Relaxed point defects in CaMg7Si8As16 (P1)

Each is one defect in a periodic cell, named by the atoms that it adds and removes. Nearby atoms may have rearranged, and its site needn't be the most stable one. Unless it was free, the lattice is the bulk crystal's, which may come from another functional.

One As vacancy (As31Ca2Mg14Si16, charge +3), loosely relaxed in r2SCAN:
63
Lattice="9.4951 -8.3851 -0.0197 -0.3441 8.4065 9.5056 -0.396 -8.4235 9.5184" pbc="T T T"
As 2.267 -2.985 1.38
Si 7.312 -5.276 2.136
As 6.064 -7.256 2.367
Si 1.975 -1.077 2.727
As 9.328 -9.484 3.74
As 8.827 -5.142 3.936
Si 4.969 -7.398 4.431
Mg 5.048 -3.14 4.415
As 3.702 -0.902 4.362
As 3.735 -5.434 4.753
Si 8.991 -11.494 4.923
Mg 8.796 -7.392 5.302
As 1.589 -3.166 5.993
As 6.948 -11.447 6.196
As 6.409 -7.505 6.293
As 6.929 -2.992 6.307
Si 2.439 -5.232 6.7
Mg 2.541 -0.833 6.667
Si 2.517 3.178 6.832
As 1.032 -7.092 7.138
As 1.101 1.306 7.215
Si 6.535 -9.498 7.522
Si 6.591 -0.958 7.47
Mg 6.142 -5.251 7.571
Ca -0.018 -3.434 8.31
As 4.432 -1.143 8.488
As 4.441 -9.663 8.614
As 4.026 3.279 8.65
Ca 0.056 5.008 8.691
As 3.621 -5.097 8.781
As 8.326 -0.869 9.036
As 8.334 -9.381 9.08
Si -0.065 -7.32 9.254
Si -0.119 1.071 9.255
As 7.91 -5.536 9.478
Si 4.575 -3.182 9.516
As 8.086 -13.848 9.641
Si 4.008 -11.578 9.945
Mg 4.007 -7.465 9.968
Mg 3.943 1.023 9.989
As 1.597 -7.546 10.928
As 1.525 0.968 10.992
Mg 7.011 -9.446 11.306
Mg 7.187 -0.978 11.365
As 5.769 -3.244 11.471
As 5.719 -11.701 11.57
Si 6.979 -5.291 11.586
As 5.705 -7.211 11.893
Mg 1.564 3.311 12.376
Mg 1.281 -5.675 12.626
Si 1.378 -0.561 12.673
As 8.801 -9.642 13.265
As 8.607 -5.1 13.251
Si 4.564 -7.374 13.925
Mg 4.574 -3.204 13.903
As 3.243 -0.898 13.985
As 3.252 -5.443 14.26
Mg 8.448 -7.314 14.645
Si 8.609 -11.57 14.653
As 6.105 -7.452 15.709
As 1.167 -3.18 15.766
Mg 2.177 -0.858 16.41
Mg 5.998 -5.269 17.136

One As vacancy (As31Ca2Mg14Si16, charge -3), relaxed in r2SCAN:
63
Lattice="9.4951 -8.3851 -0.0197 -0.3441 8.4065 9.5056 -0.396 -8.4235 9.5184" pbc="T T T"
As 2.265 -3.021 1.321
Si 7.456 -5.239 2.002
As 6.057 -7.162 2.306
Si 1.914 -1.124 2.705
As 9.254 -9.619 3.71
As 9.138 -5.034 3.678
Si 4.917 -7.328 4.38
Mg 5.066 -3.178 4.43
As 3.643 -0.945 4.371
As 3.596 -5.379 4.734
Mg 8.917 -7.319 5.048
Si 8.978 -11.529 5.117
As 6.525 -7.435 6.146
As 6.844 -11.383 6.151
As 7 -2.927 6.266
As 1.227 -3.254 6.74
Si 2.432 -5.276 6.813
Mg 2.666 -0.995 6.799
Si 2.487 3.127 6.822
As 1.065 -7.2 7.118
As 1.084 1.226 7.134
Si 6.547 -9.428 7.458
Si 6.402 -0.841 7.466
Mg 6.32 -5.184 7.555
As 4.426 -9.633 8.539
As 3.98 -5.228 8.566
As 4.478 -1.386 8.616
As 4.048 3.246 8.62
Ca -0.157 5.251 8.679
As 8.285 -9.336 9.075
As 8.102 -0.665 9.116
Si -0.057 -7.261 9.218
Si -0.057 1.082 9.236
As 8.263 -13.61 9.483
As 8.003 -5.471 9.557
Ca 0.792 -2.982 9.675
Mg 3.92 0.86 9.826
Si 4.024 -11.582 9.875
Mg 3.85 -7.423 9.895
Si 3.413 -3.758 10.393
As 1.491 -7.534 11.009
As 1.536 0.903 10.972
Mg 7.101 -9.425 11.428
Mg 6.9 -1.103 11.376
As 5.738 -11.701 11.539
As 5.548 -3.396 11.457
Si 6.919 -5.283 11.649
As 5.635 -7.259 11.841
Mg 1.77 -5.184 12.142
Si 1.5 -1.236 12.103
Mg 1.503 3.19 12.246
As 8.919 -9.497 13.329
As 8.625 -5.088 13.309
As 3.275 -0.882 13.764
Si 4.533 -7.372 13.914
Mg 4.591 -3.171 13.857
As 3.232 -5.443 14.275
Si 8.629 -11.497 14.519
Mg 8.494 -7.318 14.658
As 6.136 -7.361 15.631
As 1.094 -3.217 15.865
Mg 2.265 -0.898 16.157
Mg 6.066 -5.168 17.086

One As vacancy (As31Ca2Mg14Si16, charge +1), relaxed in r2SCAN:
63
Lattice="9.4951 -8.3851 -0.0197 -0.3441 8.4065 9.5056 -0.396 -8.4235 9.5184" pbc="T T T"
As 2.235 -3.035 1.325
Si 7.364 -5.253 1.996
As 6.036 -7.188 2.314
Si 1.954 -1.128 2.692
As 9.34 -9.572 3.793
As 8.783 -5.139 3.885
As 3.689 -0.978 4.336
Si 4.896 -7.31 4.384
Mg 5.094 -3.192 4.383
As 3.599 -5.352 4.727
Si 8.939 -11.517 5.104
Mg 8.747 -7.407 5.257
As 6.799 -11.4 6.101
As 6.359 -7.46 6.254
As 6.993 -2.983 6.266
Mg 2.454 -0.994 6.619
Si 2.387 -5.215 6.76
As 1.128 -3.26 6.78
Si 2.527 3.142 6.806
As 1.095 -7.177 7.121
As 1.093 1.27 7.138
Si 6.494 -9.489 7.46
Si 6.55 -0.977 7.483
Mg 6.262 -5.21 7.597
As 4.357 -1.137 8.473
As 4.411 -9.625 8.589
As 4.113 3.299 8.562
Ca -0.04 5.164 8.606
As 3.816 -5.059 8.672
As 8.318 -9.391 8.978
As 8.192 -0.758 9.144
Si -0.073 -7.268 9.195
Si -0.086 1.046 9.212
As 8.251 -13.642 9.528
As 8.009 -5.487 9.522
Ca 0.741 -3.077 9.665
Si 4.104 -3.037 9.809
Si 3.996 -11.575 9.89
Mg 3.94 -7.39 9.943
Mg 3.876 1.059 9.913
As 1.537 -7.562 10.931
As 1.49 0.921 10.978
Mg 7.086 -9.438 11.293
As 5.731 -11.686 11.507
As 5.733 -3.249 11.47
Mg 7.106 -0.98 11.491
Si 6.975 -5.272 11.609
As 5.703 -7.233 11.862
Si 1.638 -1.135 12.126
Mg 1.459 3.224 12.296
Mg 1.266 -5.804 12.75
As 8.955 -9.626 13.155
As 8.57 -5.11 13.355
Mg 4.544 -3.151 13.82
As 3.272 -0.867 13.824
Si 4.577 -7.435 13.919
As 3.297 -5.478 14.255
Si 8.663 -11.523 14.517
Mg 8.54 -7.418 14.613
As 6.147 -7.485 15.694
As 1.182 -3.214 15.731
Mg 2.261 -0.886 16.231
Mg 6.14 -5.177 17.059

One As vacancy (As31Ca2Mg14Si16, charge -1), loosely relaxed in r2SCAN:
63
Lattice="9.4951 -8.3851 -0.0197 -0.3441 8.4065 9.5056 -0.396 -8.4235 9.5184" pbc="T T T"
As 2.247 -2.982 1.333
Si 7.365 -5.246 2
As 6.054 -7.211 2.286
Si 1.953 -1.077 2.71
As 9.327 -9.589 3.759
As 8.828 -5.088 3.851
As 3.704 -0.946 4.328
Si 4.887 -7.357 4.35
Mg 5.055 -3.215 4.41
As 3.584 -5.402 4.674
Si 8.981 -11.539 5.094
Mg 8.842 -7.396 5.165
As 6.84 -11.432 6.123
As 6.449 -7.533 6.149
As 6.958 -2.994 6.312
As 1.211 -3.266 6.739
Mg 2.566 -0.981 6.656
Si 2.464 -5.254 6.766
Si 2.497 3.144 6.812
As 1.096 -7.166 7.128
As 1.107 1.236 7.133
Si 6.511 -9.504 7.456
Mg 6.387 -5.317 7.544
Si 6.515 -0.945 7.482
As 4.033 -5.164 8.52
As 4.418 -1.241 8.513
As 4.398 -9.627 8.554
As 4.032 3.264 8.632
Ca -0.066 5.222 8.628
As 8.277 -9.401 9.039
As 8.191 -0.685 9.131
Si -0.042 -7.212 9.214
Si -0.049 0.999 9.226
As 8.278 -13.581 9.542
As 8.094 -5.5 9.523
Ca 0.859 -2.95 9.66
Si 3.874 -3.163 9.832
Si 3.996 -11.559 9.886
Mg 3.914 -7.378 9.901
Mg 3.866 0.932 9.913
As 1.536 -7.469 10.989
As 1.5 0.761 10.991
Mg 7.094 -9.426 11.395
As 5.687 -3.304 11.428
Mg 7.067 -1.056 11.445
As 5.713 -11.683 11.531
Si 6.983 -5.255 11.579
As 5.687 -7.213 11.845
Si 1.406 -1.334 12.232
Mg 1.468 3.139 12.203
Mg 1.348 -5.408 12.574
As 8.606 -5.116 13.313
As 8.823 -9.494 13.385
Mg 4.616 -3.142 13.796
As 3.254 -0.916 13.789
Si 4.565 -7.381 13.907
As 3.287 -5.431 14.268
Si 8.563 -11.489 14.567
Mg 8.425 -7.308 14.741
As 6.044 -7.398 15.746
As 1.121 -3.218 15.74
Mg 2.251 -0.891 16.181
Mg 6.074 -5.149 17.146

One As vacancy (As31Ca2Mg14Si16, charge +2, atomic moments summing to 0.4 μB), relaxed in r2SCAN:
63
Lattice="9.4951 -8.3851 -0.0197 -0.3441 8.4065 9.5056 -0.396 -8.4235 9.5184" pbc="T T T"
As 2.238 -3.052 1.29
Si 7.386 -5.26 2.022
As 6.071 -7.211 2.362
Si 1.954 -1.155 2.672
As -0.145 -1.169 3.806
As 8.812 -5.151 3.909
As 3.699 -0.976 4.301
Si 4.936 -7.263 4.43
Mg 5.12 -3.162 4.406
As 3.64 -5.323 4.782
Si 8.923 -11.516 5.039
Mg 8.751 -7.407 5.309
As 6.763 -11.386 6.02
As 6.359 -7.432 6.318
As 7.005 -2.975 6.288
Mg 2.459 -1.028 6.568
As 1.101 -3.276 6.707
Si 2.346 -5.24 6.768
Si 2.526 3.133 6.834
As 1.054 -7.198 7.097
As 1.122 1.241 7.19
Si 6.513 -9.512 7.439
Si 6.554 -0.906 7.425
Mg 6.098 -5.176 7.641
As 4.403 -1.176 8.398
As 4.476 -9.648 8.64
As 4.139 3.274 8.565
Ca -0.134 5.168 8.647
As 8.354 -9.454 8.95
As 3.361 -5.024 8.917
As 8.15 -0.721 9.128
Si -0.079 -7.267 9.187
Si -0.158 1.033 9.196
Si 4.876 -3.27 9.293
As 8.26 -13.631 9.546
As 7.931 -5.524 9.482
Ca 0.824 -3.16 9.552
Si 4.011 -11.611 9.905
Mg 3.977 -7.393 9.947
Mg 4.022 1.006 9.896
As 1.563 -7.623 10.879
As 1.563 0.896 10.873
Mg 6.95 -9.425 11.15
As 5.728 -11.714 11.537
As 5.719 -3.267 11.466
Mg 7.124 -1.016 11.491
Si 7.007 -5.251 11.611
As 5.713 -7.196 11.87
Mg 1.557 3.248 12.287
Si 1.388 -0.518 12.65
Mg 1.246 -5.924 12.726
As 8.814 -9.714 13.097
As 8.65 -5.097 13.285
Mg 4.447 -3.206 13.781
Si 4.567 -7.42 13.905
As 3.262 -0.814 13.94
As 3.238 -5.499 14.256
Si 8.671 -11.57 14.604
Mg 8.48 -7.359 14.581
As 6.145 -7.406 15.659
As 1.174 -3.206 15.83
Mg 2.254 -0.889 16.385
Mg 6.162 -5.132 17.056

One As vacancy (As31Ca2Mg14Si16, charge -2, atomic moments summing to 0.3 μB), relaxed in r2SCAN:
63
Lattice="9.4951 -8.3851 -0.0197 -0.3441 8.4065 9.5056 -0.396 -8.4235 9.5184" pbc="T T T"
As 2.25 -3.014 1.33
Si 7.404 -5.249 1.997
As 6.058 -7.194 2.311
Si 1.94 -1.11 2.706
As 9.319 -9.617 3.773
As 8.951 -5.074 3.783
As 3.679 -0.963 4.349
Si 4.894 -7.352 4.376
Mg 5.068 -3.208 4.401
As 3.587 -5.389 4.691
Si 8.969 -11.546 5.133
Mg 8.89 -7.36 5.108
As 6.816 -11.42 6.131
As 6.5 -7.516 6.14
As 6.982 -2.997 6.284
Mg 2.548 -1.014 6.695
Si 2.453 -5.255 6.781
As 1.185 -3.283 6.793
Si 2.491 3.131 6.8
As 1.095 -7.178 7.143
As 1.095 1.23 7.139
Si 6.528 -9.484 7.469
Mg 6.375 -5.298 7.536
Si 6.511 -0.952 7.475
As 4.028 -5.161 8.528
As 4.429 -1.266 8.525
As 4.411 -9.611 8.569
As 4.021 3.266 8.62
Ca -0.068 5.195 8.635
As 8.31 -9.399 9.047
As 8.181 -0.717 9.135
Si -0.046 -7.242 9.236
Si -0.049 1.024 9.24
As 8.238 -13.619 9.497
As 8.051 -5.499 9.541
Ca 0.832 -3.067 9.764
Si 4 -11.564 9.885
Mg 3.843 -7.363 9.922
Si 3.808 -3.187 9.887
Mg 3.88 0.927 9.908
As 1.487 -7.483 11.048
As 1.507 0.842 10.998
Mg 7.099 -9.416 11.391
As 5.661 -3.306 11.448
As 5.731 -11.691 11.519
Mg 7.052 -1.061 11.456
Si 6.955 -5.258 11.609
As 5.657 -7.226 11.837
Si 1.448 -1.286 12.169
Mg 1.464 3.165 12.228
Mg 1.508 -5.158 12.304
As 8.596 -5.111 13.332
As 8.859 -9.481 13.356
Mg 4.57 -3.162 13.809
As 3.246 -0.897 13.786
Si 4.545 -7.392 13.91
As 3.245 -5.458 14.249
Si 8.595 -11.491 14.527
Mg 8.444 -7.319 14.735
As 6.059 -7.417 15.72
As 1.125 -3.217 15.758
Mg 2.261 -0.893 16.184
Mg 6.046 -5.173 17.114

One Ca vacancy (As32CaMg14Si16, charge -2), relaxed in r2SCAN:
63
Lattice="9.4951 -8.3851 -0.0197 -0.3441 8.4065 9.5056 -0.396 -8.4235 9.5184" pbc="T T T"
As 2.158 -2.92 1.262
Si 7.306 -5.314 2.069
As 6.064 -7.295 2.348
Si 1.972 -1.073 2.713
As 9.316 -9.548 3.74
As 8.899 -5.118 3.8
Mg 4.969 -3.204 4.337
As 3.702 -0.906 4.35
Si 4.916 -7.391 4.414
As 3.593 -5.453 4.692
Si 9.002 -11.511 5.027
Mg 8.829 -7.369 5.172
As 6.442 -7.452 6.236
As 6.856 -3.02 6.168
As 6.94 -11.402 6.268
As 1.467 -3.187 6.346
Mg 2.634 -0.871 6.723
Si 2.499 -5.249 6.791
Si 2.426 3.152 6.835
As 1.066 -7.111 7.19
As 1.079 1.23 7.165
Si 6.475 -9.408 7.525
Si 6.622 -1.073 7.519
Mg 6.501 -5.186 7.648
As 4.356 -9.607 8.588
As 4.044 -5.092 8.603
As 4.469 -1.172 8.578
As 3.98 3.306 8.623
Ca -0.06 -3.307 8.758
As 8.541 -1.165 8.927
As 8.19 -9.191 9.126
Si -0.099 -7.461 9.269
Si -0.07 1.174 9.26
As 7.977 -13.995 9.525
As 8.333 -5.161 9.534
Si 3.933 -11.541 9.923
Si 4.047 -3.112 9.903
Mg 3.86 -7.365 9.953
Mg 3.897 1.034 9.962
As 1.908 -2.984 10.912
As 1.492 -7.449 11.05
As 1.52 0.939 11.035
Mg 7.243 -1.082 11.23
Mg 7.06 -9.432 11.45
As 5.715 -11.711 11.5
Si 7.041 -5.241 11.505
As 5.756 -3.256 11.556
As 5.707 -7.191 11.831
Mg 1.435 3.309 12.247
Si 1.572 -1.072 12.284
Mg 1.456 -5.147 12.423
As 8.924 -9.59 13.294
As 8.555 -5.121 13.34
Si 4.598 -7.379 13.921
Mg 4.619 -3.195 13.929
As 3.261 -0.932 13.982
As 3.271 -5.461 14.31
Si 8.56 -11.561 14.588
Mg 8.509 -7.377 14.7
As 6.128 -7.528 15.734
As 1.088 -3.252 15.714
Mg 2.064 -0.953 16.348
Mg 5.931 -5.279 17.054

One Ca vacancy (As32CaMg14Si16, charge -1, atomic moments summing to 0.5 μB), loosely relaxed in r2SCAN:
63
Lattice="9.4951 -8.3851 -0.0197 -0.3441 8.4065 9.5056 -0.396 -8.4235 9.5184" pbc="T T T"
As 2.185 -2.947 1.294
Si 7.344 -5.325 2.101
As 6.088 -7.312 2.368
Si 1.984 -1.077 2.705
As 9.328 -9.544 3.719
As 8.953 -5.117 3.841
Mg 4.906 -3.191 4.261
As 3.7 -0.842 4.342
Si 4.923 -7.437 4.434
As 3.606 -5.494 4.692
Si 9.041 -11.512 5.006
Mg 8.849 -7.382 5.185
As 6.793 -2.991 6.101
As 6.457 -7.459 6.241
As 7 -11.408 6.295
As 1.512 -3.191 6.313
Mg 2.654 -0.872 6.727
Si 2.508 -5.263 6.782
Si 2.379 3.188 6.875
As 1.079 -7.136 7.146
As 1.099 1.216 7.176
Si 6.502 -9.405 7.541
Si 6.588 -1.06 7.472
Mg 6.512 -5.169 7.617
As 4.366 -9.63 8.552
As 4.064 -5.114 8.577
As 4.474 -1.163 8.592
As 3.969 3.316 8.631
Ca -0.111 -3.29 8.682
As 8.532 -1.191 8.867
As 8.16 -9.183 9.196
Si -0.065 -7.485 9.224
Si -0.073 1.164 9.253
As 8.009 -14.02 9.539
As 8.353 -5.15 9.502
Si 3.96 -11.536 9.933
Mg 3.905 -7.391 9.918
Si 4.051 -3.134 9.871
Mg 3.913 1.044 9.98
As 1.901 -2.984 10.847
As 1.523 -7.494 10.993
As 1.517 0.926 11.028
Mg 7.251 -1.1 11.227
As 5.767 -11.714 11.48
Mg 7.041 -9.398 11.532
Si 7.051 -5.229 11.478
As 5.764 -3.256 11.525
As 5.672 -7.137 11.863
Si 1.576 -1.096 12.249
Mg 1.437 -5.186 12.285
Mg 1.451 3.276 12.257
As 8.958 -9.605 13.332
As 8.56 -5.112 13.309
Mg 4.73 -3.199 13.93
As 3.282 -1.007 13.931
Si 4.525 -7.277 13.952
As 3.171 -5.317 14.294
Si 8.536 -11.558 14.631
Mg 8.488 -7.353 14.677
As 6.099 -7.486 15.723
As 0.709 -3.224 16.341
Mg 2.092 -0.986 16.276
Mg 5.944 -5.27 17.094

One Mg vacancy (As32Ca2Mg13Si16, charge -2), relaxed in r2SCAN:
63
Lattice="9.4951 -8.3851 -0.0197 -0.3441 8.4065 9.5056 -0.396 -8.4235 9.5184" pbc="T T T"
As 2.312 -2.978 1.427
Si 7.323 -5.273 2.108
As 6.02 -7.226 2.391
Si 1.955 -1.049 2.742
As 9.307 -9.559 3.753
As 8.945 -5.123 3.82
Si 4.873 -7.443 4.449
Mg 5.006 -3.204 4.404
As 3.694 -0.908 4.384
As 3.635 -5.456 4.776
Si 8.969 -11.534 5.025
Mg 8.821 -7.369 5.185
As 6.916 -11.428 6.241
As 6.448 -7.525 6.226
As 1.525 -3.177 6.178
As 6.977 -3.016 6.228
Mg 2.573 -0.848 6.731
Si 2.424 -5.273 6.816
Si 2.448 3.2 6.78
As 1.181 -7.225 7.218
As 1.072 1.274 7.161
Si 6.539 -1.033 7.492
Si 6.447 -9.467 7.553
Mg 6.337 -5.261 7.554
As 4.258 -9.682 8.401
As 3.968 -5.104 8.631
As 4.416 -1.189 8.571
As 3.973 3.295 8.624
Ca 0.201 5.163 8.632
Ca 0.092 -3.362 8.651
As 8.246 -9.303 9.092
As 8.254 -0.85 9.1
Si -0.066 -7.307 9.227
Si -0.046 1.066 9.262
As 8.09 -5.425 9.515
As 7.986 -13.887 9.554
Mg 3.825 -7.486 9.805
Si 4.038 -11.507 9.877
Si 4.035 -3.13 9.917
Mg 3.91 1.033 9.963
As 1.905 -2.968 10.91
As 1.506 -7.463 11.024
As 1.538 0.933 11.036
Mg 7.084 -9.442 11.411
Mg 7.09 -1.009 11.415
As 5.721 -11.689 11.557
Si 6.97 -5.283 11.576
As 5.734 -3.273 11.579
As 5.644 -7.227 11.786
Si 1.618 -1.062 12.314
Mg 1.477 -5.173 12.361
Mg 1.49 3.233 12.369
As 8.931 -9.58 13.253
As 8.552 -5.154 13.336
Si 4.588 -7.379 13.89
Mg 4.545 -3.11 13.952
As 3.148 -0.9 14.113
As 3.28 -5.453 14.271
Si 8.693 -11.543 14.566
Mg 8.599 -7.418 14.757
As 6.139 -7.513 15.687
As 1.259 -3.09 15.705
Mg 5.94 -5.277 17.059

One Mg vacancy (As32Ca2Mg13Si16, charge -1, atomic moments summing to 0.5 μB), loosely relaxed in r2SCAN:
63
Lattice="9.4951 -8.3851 -0.0197 -0.3441 8.4065 9.5056 -0.396 -8.4235 9.5184" pbc="T T T"
As 2.319 -2.99 1.435
Si 7.308 -5.278 2.14
As 5.981 -7.242 2.425
Si 1.958 -1.064 2.755
As 9.309 -9.549 3.767
As 8.946 -5.106 3.829
Mg 5.005 -3.211 4.399
As 3.687 -0.92 4.403
Si 4.857 -7.412 4.515
As 3.586 -5.46 4.797
Si 8.986 -11.525 5.033
Mg 8.819 -7.355 5.184
As 1.527 -3.159 6.206
As 6.995 -3.018 6.219
As 6.951 -11.436 6.289
As 6.45 -7.532 6.25
Mg 2.552 -0.81 6.744
Si 2.467 3.257 6.77
Si 2.412 -5.25 6.853
As 1.149 -7.191 7.221
As 1.064 1.344 7.153
Si 6.54 -1.044 7.495
Si 6.448 -9.468 7.582
Mg 6.349 -5.251 7.559
As 4.254 -9.67 8.403
As 3.98 -5.096 8.636
Ca 0.009 -3.397 8.628
As 4.414 -1.182 8.567
As 3.973 3.316 8.621
Ca 0.238 5.142 8.624
As 8.267 -9.288 9.093
As 8.258 -0.895 9.101
Si -0.067 -7.354 9.252
Si -0.051 1.095 9.251
As 8.086 -5.41 9.528
As 7.958 -13.958 9.583
Mg 3.835 -7.477 9.811
Si 4.041 -11.498 9.881
Si 4.025 -3.118 9.91
Mg 3.924 1.043 9.942
As 1.881 -2.995 10.888
As 1.517 -7.489 11.027
As 1.549 0.943 11.005
Mg 7.077 -9.416 11.401
Mg 7.101 -1 11.423
As 5.735 -11.681 11.552
Si 6.962 -5.271 11.583
As 5.734 -3.254 11.566
As 5.639 -7.214 11.794
Si 1.53 -1.073 12.227
Mg 1.461 -5.199 12.339
Mg 1.471 3.225 12.359
As 8.913 -9.539 13.266
As 8.545 -5.139 13.339
As 3.295 -1.034 13.845
Si 4.586 -7.4 13.898
Mg 4.669 -3.28 13.975
As 3.26 -5.481 14.255
Si 8.708 -11.519 14.558
Mg 8.568 -7.374 14.769
As 6.125 -7.519 15.7
As 1.3 -2.994 15.687
Mg 5.944 -5.296 17.081

One Si vacancy (As32Ca2Mg14Si15, charge -4), relaxed in r2SCAN:
63
Lattice="9.4951 -8.3851 -0.0197 -0.3441 8.4065 9.5056 -0.396 -8.4235 9.5184" pbc="T T T"
As 2.343 -3.077 1.414
Si 7.266 -5.434 2.052
Si 1.965 -1.141 2.758
As 8.883 -5.284 3.831
As -0.154 -1.191 3.879
Mg 5.128 -3.2 4.249
Si 4.843 -7.269 4.403
As 3.667 -1.014 4.436
As 3.549 -5.295 4.739
Si 8.933 -11.526 5.231
Mg 8.931 -7.509 5.588
As 6.698 -11.476 6.043
As 6.377 -7.506 6.161
As 6.964 -3.122 6.199
Si 2.613 3.094 6.58
Si 2.367 -5.16 6.832
Mg 2.303 -0.924 6.754
As 1.042 -7.165 7.101
As 0.984 -3.262 7.073
Si 6.455 -9.548 7.399
As 1.228 1.467 7.377
Si 6.569 -1.14 7.498
Mg 6.332 -5.325 7.657
As 8.482 -9.182 8.318
As 4.379 -1.21 8.474
As 4.049 3.345 8.52
As 4.405 -9.596 8.642
As 3.926 -5.114 8.648
Ca 0.412 4.56 8.559
As 8.408 -1.141 9.038
Si -0.053 -7.494 9.194
As 8.055 -14.023 9.526
As 7.926 -5.4 9.676
Mg 3.595 1.042 9.768
Si 4.1 -11.57 9.915
Si 4.01 -3.094 9.891
Mg 4.011 -7.376 10.028
Ca 8.784 -11.292 10.124
Mg 8.332 -7.794 10.463
As 1.555 -7.583 10.972
As 2.005 -2.999 11.112
As 1.395 0.803 11.082
As 5.956 -11.692 11.411
Mg 7.2 -0.957 11.41
As 5.662 -3.045 11.581
Si 6.884 -5.026 11.659
As 5.511 1.11 11.759
As 5.872 -7.175 11.872
Mg 1.421 3.092 12.315
Mg 1.436 -5.315 12.358
Si 1.658 -1.036 12.434
As 8.876 -9.675 13.032
As 8.541 -5.054 13.394
Mg 4.389 -3.126 13.789
Si 4.654 -7.511 13.883
As 3.41 -5.539 14.087
As 3.261 -0.819 14.126
Si 8.601 -11.601 14.431
Mg 8.478 -7.461 14.535
As 1.231 -3.236 15.495
As 6.155 -7.589 15.727
Mg 2.131 -0.93 16.415
Mg 6.052 -5.264 17.019

One Si vacancy (As32Ca2Mg14Si15, charge -3, atomic moments summing to 0.5 μB), relaxed in r2SCAN:
63
Lattice="9.4951 -8.3851 -0.0197 -0.3441 8.4065 9.5056 -0.396 -8.4235 9.5184" pbc="T T T"
As 2.328 -3.08 1.392
Si 7.242 -5.42 2.024
Si 1.964 -1.144 2.737
As 8.909 -5.203 3.744
As 9.339 -9.564 3.822
Mg 5.12 -3.2 4.256
Si 4.855 -7.282 4.432
As 3.658 -1.019 4.424
As 3.552 -5.304 4.768
Si 8.943 -11.513 5.181
Mg 8.988 -7.39 5.397
As 6.747 -11.452 6.074
As 6.453 -7.478 6.143
As 6.952 -3.11 6.217
Si 2.577 3.111 6.588
Mg 2.318 -0.902 6.73
Si 2.353 -5.14 6.857
As 0.976 -3.226 7.031
As 1.042 -7.14 7.112
As 1.188 1.458 7.328
Si 6.436 -9.5 7.393
Si 6.562 -1.117 7.507
Mg 6.302 -5.321 7.644
As 8.476 -9.155 8.402
As 4.373 -1.189 8.474
As 4.038 3.342 8.505
As 4.392 -9.586 8.621
Ca 0.284 4.542 8.591
As 3.912 -5.104 8.656
As 8.393 -1.123 9.043
Si -0.056 -7.485 9.199
As 8.044 -14.014 9.505
As 7.925 -5.709 9.618
Mg 3.592 1.052 9.776
Si 4.081 -11.569 9.891
Si 4.025 -3.082 9.875
Mg 4.002 -7.378 10.018
Ca 8.791 -11.335 10.269
Mg 8.263 -8.004 10.808
As 1.553 -7.579 10.968
As 2.047 -2.99 11.128
As 1.378 0.791 11.063
As 5.927 -11.682 11.403
Mg 7.186 -0.937 11.399
As 5.742 -3.097 11.496
Si 6.901 -5.118 11.596
As 5.496 1.124 11.778
As 5.819 -7.213 11.9
Mg 1.493 -5.311 12.348
Mg 1.461 3.081 12.308
Si 1.708 -1.018 12.433
As 8.928 -9.64 13.079
As 8.558 -5.048 13.341
Mg 4.49 -3.139 13.74
Si 4.625 -7.506 13.915
As 3.416 -5.51 14.117
As 3.31 -0.854 14.13
Si 8.587 -11.581 14.454
Mg 8.485 -7.413 14.563
As 1.174 -3.221 15.574
As 6.154 -7.582 15.725
Mg 2.121 -0.918 16.396
Mg 6.036 -5.263 17.011

One interstitial As atom (As33Ca2Mg14Si16, charge +1), loosely relaxed in r2SCAN:
65
Lattice="9.4951 -8.3851 -0.0197 -0.3441 8.4065 9.5056 -0.396 -8.4235 9.5184" pbc="T T T"
As 2.305 -2.877 1.459
Si 7.306 -5.256 2.188
As 6.097 -7.252 2.376
Si 1.995 -0.961 2.789
As 9.305 -9.439 3.685
As 8.921 -5.079 3.885
Mg 4.971 -3.115 4.432
Si 5.049 -7.459 4.455
As 3.635 -0.845 4.518
As 3.797 -5.501 4.725
Si 9.008 -11.441 4.855
Mg 8.866 -7.329 5.222
As 1.717 -3.22 5.735
As 6.982 -11.468 6.227
As 6.946 -2.961 6.244
As 6.524 -7.539 6.301
Si 2.609 -5.247 6.725
Si 2.476 3.217 6.804
Mg 2.445 -0.897 6.925
As 1.088 -7.093 7.196
As 1.079 1.353 7.202
Si 6.616 -9.522 7.539
Mg 6.332 -5.222 7.523
Si 6.576 -0.982 7.51
Ca -0.211 -4.453 7.556
As 4.508 -9.579 8.64
As 3.991 -5.042 8.634
As 4.465 -1.109 8.568
As 3.867 3.341 8.722
Ca 0.192 5.001 8.723
As 0.887 -2.17 8.821
As 8.384 -0.9 9.014
As 8.337 -9.282 9.26
Si -0.093 -7.31 9.337
Si -0.006 1.153 9.321
As 7.976 -5.484 9.529
As 7.977 -13.849 9.662
Si 4.083 -3.041 9.875
Si 4.016 -11.489 9.968
Mg 3.936 -7.326 9.953
Mg 3.912 1.043 10.014
As 1.568 -7.408 11.018
As 1.917 -2.853 10.958
As 1.561 1.07 11.11
Mg 7.141 -1.027 11.3
Mg 7.07 -9.458 11.546
As 5.709 -11.673 11.604
Si 6.917 -5.286 11.59
As 5.725 -3.252 11.564
As 5.659 -7.234 11.906
Mg 1.39 -5.152 12.346
Si 1.606 -0.923 12.346
Mg 1.543 3.382 12.469
As 8.961 -9.514 13.318
As 8.546 -5.091 13.274
Mg 4.639 -3.184 13.945
Si 4.547 -7.342 13.973
As 3.32 -0.917 13.99
As 3.247 -5.396 14.265
Si 8.611 -11.48 14.582
Mg 8.485 -7.341 14.685
As 1.153 -3.138 15.738
As 6.117 -7.434 15.753
Mg 2.252 -0.85 16.348
Mg 5.793 -5.309 17.212
